Relaxed structures: P-6m2 MoP(10-10) on P63mc AlN(10-10)

3 cells of MoP(10-10) on 2 of AlN(10-10), with [0001] along [1-210]; the film is strained by +2.6% and −2.5% in the plane and +0.4% along its normal. The learned potential PET-MAD placed the film on the substrate, for up to three pairs of terminations. DFT then relaxed up to 6 Å on each side of the interface, with the rest of the substrate held and the rest of the film rigid, and the same atoms of each slab alone.

The interface (28 Al, 15 Mo, 28 N and 15 P atoms), relaxed in r2SCAN+rVV10:
86
Lattice="3.1016 0 0 0 9.9436 0 0 0 44.8" pbc="T T F"
N 3.1 3.088 6.969
N 3.1 8.06 6.969
Al 3.099 4.838 7.165
Al 3.099 9.81 7.165
Al 1.55 2.504 7.735
Al 1.55 7.476 7.735
N 1.548 0.605 7.798
N 1.548 5.576 7.798
N 1.55 3.065 9.608
Al 1.55 4.949 9.645
N 1.55 8.037 9.608
Al 1.55 9.921 9.645
N 3.1 0.586 10.495
Al 3.1 2.49 10.491
N 3.1 5.558 10.495
Al 3.1 7.461 10.491
N 0 3.066 12.289
Al 0 4.963 12.289
N 0 8.038 12.289
Al 0 9.935 12.289
N 1.551 0.58 13.185
Al 1.551 2.478 13.185
N 1.551 5.552 13.185
Al 1.551 7.449 13.185
N 1.551 3.066 14.975
Al 1.551 4.963 14.975
N 1.551 8.038 14.975
Al 1.551 9.935 14.975
N 0 0.58 15.871
Al 0 2.478 15.871
N 0 5.552 15.871
Al 0 7.449 15.871
N 0 3.066 17.661
Al 0 4.963 17.661
N 0 8.038 17.661
Al 0 9.935 17.661
N 1.551 0.58 18.557
Al 1.551 2.478 18.557
N 1.551 5.552 18.557
Al 1.551 7.449 18.557
N 1.551 3.076 20.338
N 1.551 8.034 20.34
Al 1.551 9.935 20.343
Al 1.551 4.968 20.37
N 0 0.604 21.238
Al 0 2.503 21.228
Al 0 7.433 21.233
N 0 5.539 21.299
N 3.101 3.067 23.022
N 0.001 8.068 22.977
Al 0 9.912 22.999
Al 3.101 4.983 23.139
N 1.55 0.482 23.93
Al 1.55 2.431 23.902
N 1.55 5.69 23.977
Al 1.553 7.612 23.955
P 1.549 9.792 25.696
P 1.548 5.958 25.771
P 1.548 2.932 26.095
Mo 3.097 7.894 26.573
Mo 3.099 1.214 27.045
Mo 3.099 4.59 27.064
P 1.548 7.894 28.556
P 1.548 1.216 28.884
P 1.548 4.606 28.909
Mo 3.099 2.906 29.749
Mo 3.099 6.296 29.694
Mo 3.099 9.486 29.698
P 1.548 2.914 31.591
P 1.548 6.229 31.591
P 1.548 9.543 31.591
Mo 3.099 1.257 32.519
Mo 3.099 4.571 32.519
Mo 3.099 7.886 32.519
P 1.546 1.258 34.399
P 1.546 4.572 34.399
P 1.546 7.886 34.399
Mo 3.098 2.913 35.324
Mo 3.098 6.228 35.324
Mo 3.098 9.542 35.324
P 1.548 2.91 37.24
P 1.548 6.224 37.24
P 1.548 9.539 37.24
Mo 3.099 1.254 37.93
Mo 3.099 4.568 37.93
Mo 3.099 7.883 37.93

The strained slab of P-6m2 MoP(10-10) alone (15 Mo and 15 P atoms), relaxed in r2SCAN+rVV10:
30
Lattice="3.1016 0 0 0 9.9436 0 0 0 25.6" pbc="T T F"
P 1.547 2.93 6.777
P 1.547 6.245 6.777
P 1.547 9.56 6.777
Mo 3.099 1.273 7.8
Mo 3.099 4.588 7.8
Mo 3.099 7.902 7.8
P 1.548 1.273 9.641
P 1.548 4.588 9.641
P 1.548 7.902 9.641
Mo 3.099 2.93 10.565
Mo 3.099 6.245 10.565
Mo 3.099 9.559 10.565
P 1.548 2.931 12.435
P 1.548 6.245 12.435
P 1.548 9.56 12.435
Mo 3.099 1.273 13.362
Mo 3.099 4.588 13.362
Mo 3.099 7.902 13.362
P 1.546 1.274 15.242
P 1.546 4.589 15.242
P 1.546 7.903 15.242
Mo 3.098 2.93 16.168
Mo 3.098 6.244 16.168
Mo 3.098 9.559 16.168
P 1.548 2.927 18.084
P 1.548 6.241 18.084
P 1.548 9.556 18.084
Mo 3.099 1.27 18.774
Mo 3.099 4.585 18.774
Mo 3.099 7.899 18.774
